Relaxed structures from a DFT study of interstitial H near the interface of SiO2 on the polar faces of GaN

They can include metastable forms and reference structures, such as a clean host or a free molecule. Learned potentials proposed many of the starting structures, and made any amorphous part.

A periodic cell (Ga79H7N75O73Si33, net moment 1 μB), relaxed in r2SCAN:
267
Lattice="11.4786 0 0 -0.4415 11.4701 0 0.483 -0.349 25.1699" pbc="T T T"
N 2.288 8.827 0.388
N 8.457 7.21 0.51
N 4.619 11.133 0.563
N 9.376 4.191 0.698
N 6.243 4.888 0.743
N 3.22 5.738 0.714
N 0.11 6.49 0.709
N 5.404 8.024 0.682
N 1.864 0.491 0.819
N 1.004 3.483 0.845
N 10.717 9.573 0.831
N 7.725 10.362 0.838
N 10.308 1.198 0.901
N 7.196 1.935 0.893
N 4.104 2.721 0.964
Ga 4.058 9.369 1.191
Ga 3.71 0.874 1.337
Ga 8.009 5.439 1.266
Ga 1.874 7.064 1.253
Ga 10.251 7.746 1.254
Ga 7.194 8.558 1.322
Ga 1.046 10.103 1.31
Ga 6.763 0.122 1.378
Ga 8.973 2.441 1.435
Ga 2.76 4 1.434
Ga 11.116 4.751 1.358
Ga 4.993 6.212 1.369
Ga 0.554 1.719 1.496
Ga 5.873 3.19 1.522
Ga 9.458 10.898 1.493
H 2.845 10.487 2.119
N 1.895 7.053 3.242
N 10.246 7.778 3.244
N 6.748 0.124 3.341
N 3.677 0.903 3.343
N 11.143 4.729 3.317
N 8.056 5.498 3.256
N 4.986 6.255 3.312
N 7.192 8.538 3.277
N 4.108 9.305 3.252
N 1.003 10.071 3.298
N 0.578 1.683 3.418
N 8.948 2.441 3.388
N 5.865 3.193 3.436
N 2.762 3.985 3.368
N 9.41 10.851 3.417
Ga 3.212 5.777 3.946
Ga 0.118 6.527 3.902
Ga 8.506 7.261 3.937
Ga 5.429 8.036 3.935
Ga 2.343 8.814 3.942
Ga 1.905 0.384 3.972
Ga 10.284 1.174 4.025
Ga 7.187 1.903 4.009
Ga 4.08 2.692 4.005
Ga 0.995 3.48 3.997
Ga 9.372 4.244 3.963
Ga 6.314 4.997 3.98
Ga 10.725 9.541 3.953
Ga 7.63 10.319 3.971
Ga 4.545 11.085 3.971
N 1.891 0.381 5.925
N 7.172 1.913 5.946
N 0.994 3.462 5.929
N 9.369 4.244 5.915
N 6.302 5 5.929
N 3.226 5.763 5.894
N 0.125 6.521 5.877
N 8.503 7.274 5.902
N 5.427 8.045 5.905
N 2.347 8.826 5.901
N 10.742 9.555 5.906
N 7.632 10.321 5.928
N 4.544 11.089 5.932
N 10.283 1.162 5.972
N 4.075 2.694 5.956
Ga 8.937 2.451 6.54
Ga 11.145 4.731 6.532
Ga 1.904 7.035 6.509
Ga 10.268 7.787 6.54
Ga 9.41 10.818 6.55
Ga 6.755 0.127 6.574
Ga 3.649 0.893 6.56
Ga 0.591 1.672 6.57
Ga 5.857 3.214 6.559
Ga 2.747 3.995 6.558
Ga 8.051 5.507 6.594
Ga 4.981 6.267 6.577
Ga 7.189 8.545 6.576
Ga 4.112 9.307 6.576
Ga 1.011 10.079 6.579
N 1.928 7.039 8.436
N 6.764 0.131 8.531
N 3.642 0.895 8.512
N 0.605 1.663 8.527
N 8.92 2.447 8.468
N 5.843 3.221 8.506
N 2.717 4.005 8.5
N 11.139 4.709 8.477
N 4.987 6.265 8.54
N 10.261 7.791 8.494
N 7.197 8.55 8.541
N 9.432 10.805 8.5
N 8.031 5.502 8.559
N 4.127 9.308 8.55
N 1.014 10.086 8.557
Ga 10.267 1.167 9.021
Ga 0.158 6.514 9.005
Ga 7.163 1.941 9.137
Ga 4.048 2.723 9.068
Ga 9.371 4.214 9.133
Ga 2.334 8.789 9.146
Ga 4.544 11.125 9.131
Ga 1.906 0.391 9.232
Ga 0.975 3.454 9.19
Ga 6.263 4.977 9.243
Ga 3.213 5.766 9.183
Ga 8.511 7.277 9.204
Ga 5.459 8.02 9.211
Ga 10.745 9.536 9.211
Ga 7.673 10.334 9.175
N 10.231 1.178 10.899
N 0.224 6.515 10.87
N 3.985 2.754 10.952
N 7.124 1.949 11.085
N 9.355 4.199 11.073
N 3.225 5.76 11.107
N 2.373 8.792 11.096
N 7.739 10.36 11.122
N 4.534 11.144 11.115
N 0.899 3.424 11.214
N 8.509 7.263 11.181
N 5.484 8.044 11.233
N 1.927 0.401 11.29
N 6.215 4.949 11.256
N 10.79 9.48 11.252
Ga 4.127 9.334 11.489
Ga 11.105 4.837 11.608
Ga 6.799 0.153 11.707
Ga 3.747 1.042 11.745
Ga 0.432 1.567 11.71
Ga 8.92 2.409 11.672
Ga 5.718 3.113 11.729
Ga 10.349 7.588 11.675
Ga 9.537 10.901 11.685
Ga 2.717 3.993 11.798
Ga 8.016 5.442 11.773
Ga 1.893 6.993 11.792
Ga 7.271 8.611 11.893
Ga 1.094 10.028 11.921
Ga 4.913 6.261 11.963
O 10.63 6.036 13.059
O 10.961 0.322 13.191
O 4.884 2.035 13.208
H 2.731 3.931 13.322
H 1.677 6.928 13.3
O 6.648 -0.168 13.448
O 8.937 1.984 13.436
O 8.179 5.3 13.563
O 7.407 8.93 13.687
O 1.468 9.765 13.666
O 4.803 6.367 13.789
Si 9.602 5.573 14.245
Si 9.824 0.922 14.259
Si 7.076 10.35 14.407
Si 4.962 2.419 14.811
O 8.502 11.113 14.753
O 6.061 3.633 14.869
O 3.169 8.077 14.907
Si 2.39 9.494 14.944
O 10.135 4.242 14.965
O 3.551 10.643 14.953
Si 3.935 6.668 15.12
O 3.511 2.905 15.33
O 2.82 5.482 15.322
O 9.626 6.824 15.275
O 10.582 1.674 15.473
O 5.439 1.196 15.743
O 0.981 3.499 15.676
O 6.104 10.232 15.714
Si 10.893 3.201 15.936
Si 2.494 4.016 15.927
O 7.372 5.837 16.03
Si 4.741 11.076 15.975
Si 6.779 4.309 16.16
O 1.54 9.568 16.305
Si 8.521 6.942 16.437
O 4.79 6.781 16.534
O 7.906 3.289 16.701
O 8.186 8.52 16.652
O 10.498 9.874 16.847
O 5.623 4.436 17.296
O 10.352 3.349 17.474
O 2.626 4.098 17.513
Si 0.49 9.591 17.504
Si 9.02 9.65 17.482
O 4.229 10.797 17.483
O 8.105 10.972 17.674
Si 5.27 5.928 17.851
O 9.118 6.469 17.865
Si 8.82 3.199 18.046
O 0.512 8.161 18.29
O 0.905 10.791 18.531
O 6.601 6.425 18.683
O 8.573 1.815 18.825
Si 2.743 4.859 18.914
O 4.059 5.812 18.911
Si 4.872 -0.181 19.013
Si 8.005 0.313 18.987
O 9.375 9.194 19.004
O 6.414 0.275 19.137
O 8.355 4.36 19.088
Si 8.135 5.969 19.059
O 1.45 5.795 19.186
O 3.982 1.154 19.264
Si 0.985 7.294 19.579
O 2.896 3.654 19.959
O 4.023 10.044 19.996
Si 1.19 -0.144 20.061
O 2.267 8.04 20.218
O 1.644 1.395 20.286
Si 3.124 2.095 20.281
O 8.141 11.072 20.332
Si 9.428 10.101 20.355
O 8.597 6.621 20.454
O 10.689 11.102 20.482
O 11.23 7.131 20.639
Si 2.867 9.366 20.926
O 1.676 10.453 21.05
Si 9.771 7.361 21.293
O 9.479 8.948 21.473
O 3.973 2.19 21.651
O 5.357 0.034 22.313
O 3.241 8.913 22.448
Si 4.84 1.472 22.791
O 9.665 6.747 22.816
O 5.736 8.954 23.39
O 4.912 4.447 23.509
O 11.063 4.583 23.536
O 1.096 7.65 23.475
O 6.058 2.227 23.561
O 9.772 2.224 23.616
O 8.363 4.413 23.629
O 2.324 5.05 23.557
O 1.114 1.193 23.693
O 6.979 6.558 23.653
O 7.815 -0.251 23.775
O 4.29 6.896 23.785
O 8.327 8.63 23.826
Si 2.273 8.695 23.752
O 9.933 10.642 23.827
Ga 5.626 10.7 23.751
O 3.698 1.035 23.928
Ga 0.754 5.902 23.915
Si 8.534 7.044 23.937
O 1.645 10.202 23.854
Si 9.79 3.764 24.042
Ga 6.603 3.996 23.962
Ga 10.857 0.892 24.094
Si 3.777 5.376 24.085
Si 5.74 7.557 24.077
Si 2.304 0.286 24.23
Si 8.462 10.164 24.236
H 7.651 1.555 25.037
H 1.497 3.081 24.991
H 11.144 9.346 24.984
H 4.662 2.396 25.118

A periodic cell (Ga79H7N75O73Si33, charge -1), relaxed in r2SCAN:
267
Lattice="11.4786 0 0 -0.4415 11.4701 0 0.483 -0.349 25.1699" pbc="T T T"
N 2.218 8.862 0.257
N 5.451 8.086 0.369
N 8.483 7.185 0.52
N 9.385 4.167 0.692
N 6.242 4.893 0.719
N 3.235 5.792 0.664
N 0.128 6.504 0.697
N 1.901 0.461 0.845
N 10.703 9.581 0.828
N 7.696 10.403 0.84
N 10.327 1.185 0.908
N 7.16 1.907 0.891
N 1.026 3.488 0.852
N 4.088 2.705 0.966
Ga 5.02 6.336 1.248
Ga 1.909 7.127 1.214
Ga 7.132 8.58 1.247
Ga 11.128 4.759 1.347
Ga 8.011 5.425 1.255
Ga 10.255 7.747 1.256
Ga 1.05 10.084 1.31
N 4.488 11.002 1.267
Ga 8.962 2.42 1.417
Ga 2.786 4.052 1.412
Ga 6.74 0.117 1.471
Ga 3.654 0.921 1.532
Ga 0.572 1.715 1.5
Ga 5.858 3.21 1.519
Ga 9.437 10.892 1.494
H 4.345 10.362 2.093
N 8.064 5.523 3.247
N 5.002 6.333 3.238
N 1.906 7.113 3.217
N 10.257 7.807 3.245
N 7.186 8.575 3.237
N 11.153 4.763 3.311
N 1.03 10.107 3.28
N 6.776 0.18 3.436
N 0.582 1.714 3.426
N 8.953 2.472 3.378
N 5.862 3.235 3.439
N 2.774 4.043 3.355
N 9.419 10.872 3.423
N 3.649 0.971 3.478
N 4.122 9.403 3.499
Ga 9.381 4.276 3.95
Ga 6.303 5.058 3.943
Ga 3.236 5.849 3.904
Ga 0.14 6.566 3.885
Ga 8.497 7.302 3.906
Ga 5.409 8.118 3.932
Ga 2.388 8.873 3.945
Ga 10.753 9.571 3.942
Ga 1.891 0.408 4.016
Ga 10.283 1.202 4.02
Ga 7.198 1.957 4.034
Ga 4.077 2.759 4.045
Ga 1.01 3.518 3.985
Ga 7.635 10.34 3.985
Ga 4.555 11.149 4.093
N 1.002 3.499 5.928
N 9.375 4.279 5.911
N 6.303 5.042 5.912
N 3.236 5.812 5.875
N 0.134 6.555 5.871
N 8.509 7.312 5.889
N 5.45 8.071 5.94
N 2.33 8.864 5.94
N 10.748 9.591 5.906
N 1.882 0.414 5.967
N 10.284 1.199 5.976
N 7.18 1.966 5.975
N 4.078 2.753 5.994
N 7.639 10.351 5.952
N 4.554 11.163 6.044
Ga 8.946 2.493 6.547
Ga 11.15 4.77 6.523
Ga 1.909 7.075 6.508
Ga 10.273 7.82 6.525
Ga 6.776 0.174 6.603
Ga 3.64 0.95 6.592
Ga 0.587 1.714 6.577
Ga 5.864 3.266 6.57
Ga 2.749 4.054 6.558
Ga 8.052 5.546 6.575
Ga 4.989 6.308 6.576
Ga 7.196 8.573 6.588
Ga 4.116 9.341 6.56
Ga 1.009 10.108 6.601
Ga 9.417 10.85 6.551
N 1.929 7.066 8.446
N 3.635 0.94 8.546
N 0.602 1.702 8.541
N 8.925 2.483 8.481
N 5.848 3.26 8.524
N 2.715 4.047 8.507
N 11.14 4.746 8.477
N 10.264 7.823 8.493
N 9.437 10.84 8.511
N 6.778 0.169 8.562
N 8.033 5.536 8.556
N 4.988 6.295 8.55
N 7.205 8.583 8.562
N 4.13 9.339 8.565
N 1.012 10.12 8.583
Ga 10.267 1.201 9.031
Ga 0.16 6.548 9.007
Ga 7.168 1.98 9.148
Ga 4.048 2.767 9.075
Ga 9.373 4.25 9.133
Ga 2.338 8.82 9.145
Ga 4.547 11.158 9.123
Ga 1.902 0.426 9.241
Ga 0.975 3.495 9.188
Ga 6.266 5.016 9.249
Ga 3.215 5.803 9.191
Ga 8.516 7.306 9.204
Ga 5.46 8.052 9.21
Ga 10.744 9.567 9.214
Ga 7.68 10.366 9.188
N 10.232 1.207 10.914
N 0.219 6.545 10.88
N 3.983 2.792 10.962
N 7.125 1.981 11.102
N 9.355 4.227 11.078
N 3.225 5.792 11.116
N 2.371 8.819 11.101
N 7.74 10.389 11.14
N 4.533 11.176 11.114
N 0.9 3.459 11.219
N 8.51 7.288 11.192
N 5.483 8.07 11.247
N 1.925 0.429 11.31
N 6.214 4.983 11.27
N 10.786 9.507 11.257
Ga 4.128 9.366 11.478
Ga 11.102 4.865 11.616
Ga 6.793 0.18 11.713
Ga 3.747 1.071 11.742
Ga 0.437 1.604 11.7
Ga 8.92 2.438 11.684
Ga 5.718 3.145 11.73
Ga 10.347 7.621 11.677
Ga 9.536 10.926 11.698
Ga 2.716 4.029 11.806
Ga 8.016 5.469 11.779
Ga 1.891 7.024 11.797
Ga 7.268 8.637 11.898
Ga 1.091 10.05 11.921
Ga 4.909 6.291 11.978
O 10.634 6.039 13.085
O 10.934 0.315 13.211
O 4.875 2.038 13.204
H 2.722 3.973 13.331
H 1.68 6.939 13.305
O 8.926 1.999 13.448
O 6.624 -0.161 13.453
O 8.177 5.305 13.57
O 7.392 8.943 13.698
O 1.442 9.737 13.665
O 4.772 6.365 13.812
Si 9.802 0.926 14.27
Si 9.597 5.574 14.26
Si 7.049 10.36 14.415
Si 4.939 2.408 14.805
O 8.464 11.132 14.776
O 6.037 3.621 14.88
Si 2.363 9.481 14.945
O 3.527 10.628 14.94
O 10.113 4.243 14.997
O 3.138 8.06 14.956
Si 3.913 6.654 15.151
O 3.478 2.885 15.308
O 9.603 6.817 15.302
O 2.804 5.464 15.374
O 10.564 1.67 15.487
O 5.407 1.187 15.742
O 0.955 3.499 15.714
O 6.072 10.23 15.72
Si 2.479 3.987 15.95
Si 10.867 3.194 15.961
O 7.353 5.802 16.045
Si 4.704 11.068 15.974
Si 6.757 4.279 16.178
O 1.5 9.581 16.294
Si 8.492 6.91 16.461
O 4.773 6.759 16.566
O 7.877 3.251 16.718
O 8.128 8.479 16.682
O 10.444 9.813 16.816
O 5.601 4.405 17.312
O 10.319 3.321 17.5
O 2.651 4.002 17.535
Si 0.438 9.565 17.48
Si 8.98 9.612 17.489
O 4.166 10.8 17.472
O 8.083 10.944 17.68
Si 5.244 5.893 17.878
O 9.088 6.433 17.888
Si 8.786 3.161 18.068
O 0.49 8.126 18.25
O 0.807 10.787 18.495
O 6.574 6.388 18.709
O 8.535 1.776 18.844
Si 2.722 4.789 18.928
O 4.03 5.756 18.931
Si 4.826 -0.216 19.017
Si 7.965 0.27 18.994
O 9.357 9.168 19.008
O 6.375 0.221 19.105
O 8.321 4.323 19.108
O 1.41 5.723 19.122
Si 8.109 5.934 19.088
O 3.954 1.121 19.306
Si 0.948 7.224 19.523
O 3.95 9.968 19.936
Si 1.12 -0.173 20.037
O 2.862 3.606 20.002
O 2.247 7.938 20.161
O 1.612 1.343 20.309
Si 3.095 2.044 20.342
O 8.078 11.011 20.34
Si 9.387 10.067 20.368
O 8.581 6.581 20.48
O 10.619 11.108 20.474
O 11.2 7.076 20.583
Si 2.791 9.288 20.857
O 1.578 10.346 20.971
Si 9.771 7.323 21.296
O 9.485 8.911 21.476
O 3.91 2.116 21.728
O 5.405 -0.002 22
O 3.137 8.884 22.4
O 6.079 8.486 22.504
Si 4.914 1.333 22.74
O 9.732 6.723 22.823
Ga 5.511 10.136 23.103
O 0.962 7.654 23.385
O 6.101 2.145 23.486
O 11.082 4.544 23.544
O 2.327 5.106 23.513
O 9.849 2.165 23.605
O 4.886 4.337 23.558
O 8.378 4.256 23.585
O 7.128 6.373 23.576
O 4.391 6.828 23.601
Si 5.89 7.45 23.707
Si 2.116 8.713 23.692
O 7.086 10.954 23.729
O 1.199 1.227 23.763
O 1.512 10.227 23.793
O 9.792 10.689 23.783
O 3.843 0.796 23.916
Ga 6.612 3.922 23.936
Ga 0.735 5.904 23.903
O 8.345 8.58 23.887
Si 9.816 3.701 24.035
Si 3.796 5.376 24.035
Si 8.601 7 23.951
Ga 10.926 0.85 24.11
Si 8.349 10.151 24.226
Si 2.365 0.253 24.251
H 7.573 1.502 25.035
H 1.508 3.071 24.999
H 11.124 9.343 24.981
H 4.631 2.31 25.119
Ga 4.571 9.275 25.163

A periodic cell (Ga79H7N75O73Si33, charge +1), relaxed in r2SCAN:
267
Lattice="11.4786 0 0 -0.4415 11.4701 0 0.483 -0.349 25.1699" pbc="T T T"
N 2.241 8.853 0.273
Ga 4.071 9.422 0.353
N 8.452 7.223 0.486
N 4.617 11.219 0.545
N 9.379 4.189 0.691
N 6.244 4.884 0.732
N 3.22 5.75 0.695
N 0.115 6.493 0.69
N 5.414 7.974 0.651
N 1.899 0.459 0.818
N 1.011 3.473 0.843
N 10.716 9.568 0.834
N 7.715 10.358 0.824
N 10.315 1.187 0.905
N 7.204 1.925 0.9
N 4.106 2.732 0.955
Ga 1.88 7.066 1.235
Ga 8.012 5.438 1.259
Ga 10.256 7.741 1.257
Ga 7.182 8.552 1.333
Ga 1.038 10.098 1.307
Ga 6.767 0.119 1.413
Ga 3.71 0.903 1.366
Ga 8.986 2.44 1.445
Ga 2.76 4.008 1.433
Ga 11.123 4.747 1.353
Ga 4.987 6.198 1.384
Ga 0.567 1.705 1.496
Ga 5.879 3.19 1.526
Ga 9.456 10.893 1.504
H 4.209 9.311 2.489
N 8.064 5.5 3.248
N 1.911 7.062 3.225
N 10.26 7.777 3.24
N 3.69 0.89 3.337
N 11.155 4.728 3.309
N 4.995 6.257 3.321
N 7.196 8.536 3.281
N 1.044 10.068 3.267
N 6.761 0.122 3.356
N 0.595 1.674 3.414
N 8.963 2.441 3.391
N 5.874 3.188 3.436
N 2.772 3.987 3.364
N 9.421 10.845 3.42
N 4.133 9.315 3.501
Ga 0.129 6.522 3.905
Ga 8.523 7.258 3.946
Ga 1.921 0.378 3.981
Ga 10.299 1.172 4.035
Ga 7.207 1.91 4.024
Ga 4.087 2.692 4.015
Ga 1.005 3.476 4
Ga 9.385 4.247 3.968
Ga 6.327 4.989 3.991
Ga 3.221 5.776 3.959
Ga 5.48 7.996 4.023
Ga 2.314 8.802 3.99
Ga 10.75 9.542 3.951
Ga 7.645 10.313 3.997
Ga 4.571 11.143 4.049
N 1.905 0.377 5.928
N 1.005 3.459 5.928
N 9.38 4.245 5.915
N 6.314 4.997 5.934
N 3.238 5.764 5.901
N 0.14 6.52 5.873
N 8.517 7.274 5.905
N 2.353 8.824 5.928
N 10.76 9.556 5.901
N 7.643 10.318 5.943
N 10.295 1.161 5.975
N 7.185 1.912 5.954
N 4.084 2.693 5.958
N 5.449 8.034 5.957
N 4.558 11.101 5.979
Ga 11.157 4.729 6.542
Ga 1.913 7.029 6.534
Ga 10.284 7.787 6.548
Ga 6.776 0.131 6.609
Ga 3.653 0.9 6.593
Ga 0.602 1.671 6.582
Ga 8.951 2.452 6.553
Ga 5.867 3.211 6.575
Ga 2.755 3.993 6.571
Ga 8.064 5.505 6.608
Ga 4.993 6.253 6.611
Ga 7.212 8.542 6.613
Ga 4.124 9.307 6.607
Ga 1.019 10.082 6.606
Ga 9.427 10.816 6.563
N 3.649 0.897 8.532
N 0.615 1.662 8.533
N 8.931 2.447 8.476
N 5.853 3.22 8.516
N 2.725 4.004 8.508
N 11.149 4.709 8.482
N 1.938 7.036 8.453
N 10.273 7.79 8.498
N 9.444 10.803 8.507
N 6.777 0.131 8.553
N 8.041 5.501 8.567
N 4.996 6.26 8.562
N 7.212 8.55 8.565
N 4.137 9.308 8.568
N 1.024 10.086 8.573
Ga 10.277 1.166 9.036
Ga 0.166 6.513 9.022
Ga 4.057 2.725 9.087
Ga 9.382 4.213 9.148
Ga 7.175 1.943 9.156
Ga 0.982 3.453 9.205
Ga 3.22 5.762 9.205
Ga 8.526 7.273 9.223
Ga 5.47 8.018 9.234
Ga 2.344 8.787 9.166
Ga 10.754 9.534 9.229
Ga 7.688 10.334 9.198
Ga 4.554 11.126 9.153
Ga 1.913 0.393 9.256
Ga 6.274 4.974 9.264
N 10.24 1.176 10.911
N 0.231 6.514 10.884
N 3.993 2.756 10.966
N 7.133 1.95 11.099
N 9.364 4.198 11.084
N 3.231 5.758 11.123
N 2.383 8.79 11.109
N 7.75 10.36 11.14
N 4.541 11.145 11.129
N 0.905 3.423 11.224
N 8.519 7.26 11.194
N 5.492 8.044 11.247
N 1.935 0.402 11.303
N 6.223 4.948 11.27
N 10.795 9.478 11.261
Ga 4.136 9.335 11.511
Ga 11.112 4.836 11.626
Ga 6.807 0.154 11.723
Ga 0.438 1.566 11.73
Ga 8.929 2.408 11.688
Ga 5.727 3.113 11.746
Ga 10.357 7.586 11.697
Ga 9.546 10.9 11.704
Ga 3.757 1.043 11.764
Ga 2.722 3.992 11.814
Ga 8.024 5.441 11.788
Ga 1.899 6.992 11.809
Ga 7.28 8.608 11.908
Ga 1.1 10.027 11.926
Ga 4.919 6.26 11.98
O 10.633 6.036 13.074
O 10.965 0.321 13.206
O 4.893 2.027 13.214
H 2.73 3.925 13.336
H 1.68 6.926 13.315
O 8.935 1.975 13.448
O 6.647 -0.182 13.459
O 8.182 5.299 13.577
O 7.415 8.92 13.7
O 1.46 9.754 13.667
O 4.8 6.379 13.802
Si 9.823 0.916 14.275
Si 9.604 5.572 14.261
Si 7.077 10.339 14.419
Si 4.963 2.413 14.817
O 8.501 11.105 14.765
O 6.055 3.632 14.877
O 3.151 8.072 14.934
Si 2.384 9.495 14.945
O 3.554 10.636 14.936
O 10.135 4.237 14.975
Si 3.927 6.666 15.132
O 3.506 2.891 15.324
O 2.818 5.472 15.324
O 9.624 6.821 15.293
O 10.576 1.668 15.49
O 5.441 1.189 15.747
O 0.977 3.491 15.684
O 6.099 10.22 15.722
Si 10.89 3.196 15.948
Si 2.493 4.004 15.922
O 7.363 5.835 16.043
Si 4.737 11.069 15.965
Si 6.773 4.306 16.17
O 1.526 9.606 16.297
Si 8.51 6.941 16.445
O 4.78 6.777 16.548
O 7.901 3.288 16.71
O 8.165 8.518 16.653
O 10.465 9.889 16.819
O 5.618 4.431 17.309
O 10.348 3.346 17.487
O 2.641 4.077 17.508
Si 0.456 9.609 17.474
Si 8.995 9.658 17.468
O 4.209 10.796 17.471
O 8.074 10.974 17.672
Si 5.259 5.922 17.862
O 9.103 6.477 17.88
Si 8.815 3.198 18.055
O 0.479 8.171 18.245
O 0.852 10.805 18.515
O 6.585 6.419 18.705
O 8.562 1.815 18.836
Si 2.723 4.862 18.895
O 4.044 5.808 18.92
Si 4.845 -0.168 18.993
Si 7.976 0.319 18.981
O 9.367 9.208 18.992
O 6.383 0.295 19.134
O 8.351 4.358 19.1
O 1.424 5.799 19.131
Si 8.122 5.965 19.067
O 3.944 1.161 19.25
Si 0.96 7.296 19.52
Si 1.145 -0.132 20.041
O 2.845 3.667 19.959
O 3.998 10.056 19.985
O 2.248 8.04 20.158
O 1.607 1.4 20.281
Si 3.08 2.107 20.253
Si 9.399 10.111 20.341
O 8.097 11.061 20.329
O 8.584 6.619 20.47
O 10.649 11.124 20.486
O 11.22 7.144 20.601
Si 2.824 9.366 20.871
O 1.633 10.447 21.017
Si 9.772 7.375 21.267
O 9.46 8.957 21.464
O 3.933 2.205 21.629
O 5.337 0.039 22.24
O 3.163 8.893 22.411
Si 4.802 1.475 22.742
O 9.703 6.783 22.813
O 0.968 7.662 23.426
O 6.062 2.155 23.532
O 4.883 4.343 23.548
O 11.047 4.565 23.522
O 2.315 5.094 23.533
O 7.027 6.56 23.529
O 9.758 2.196 23.628
O 8.347 4.377 23.62
O 7.895 -0.242 23.695
O 1.113 1.243 23.741
O 4.37 6.823 23.696
Si 2.126 8.725 23.659
O 5.485 9.026 23.729
Ga 5.709 10.879 23.688
O 8.221 8.641 23.789
O 1.548 10.239 23.796
O 9.97 10.603 23.849
O 3.696 1.007 23.897
Ga 0.721 5.9 23.89
Si 8.565 7.066 23.914
Si 9.781 3.742 24.036
Ga 6.6 3.928 23.959
Si 5.798 7.473 24.041
Ga 10.859 0.877 24.101
Si 3.778 5.345 24.066
Si 2.293 0.295 24.227
Si 8.489 10.152 24.233
H 7.678 1.55 25.045
H 1.497 3.062 24.99
H 11.133 9.35 24.989
H 4.654 2.395 25.109
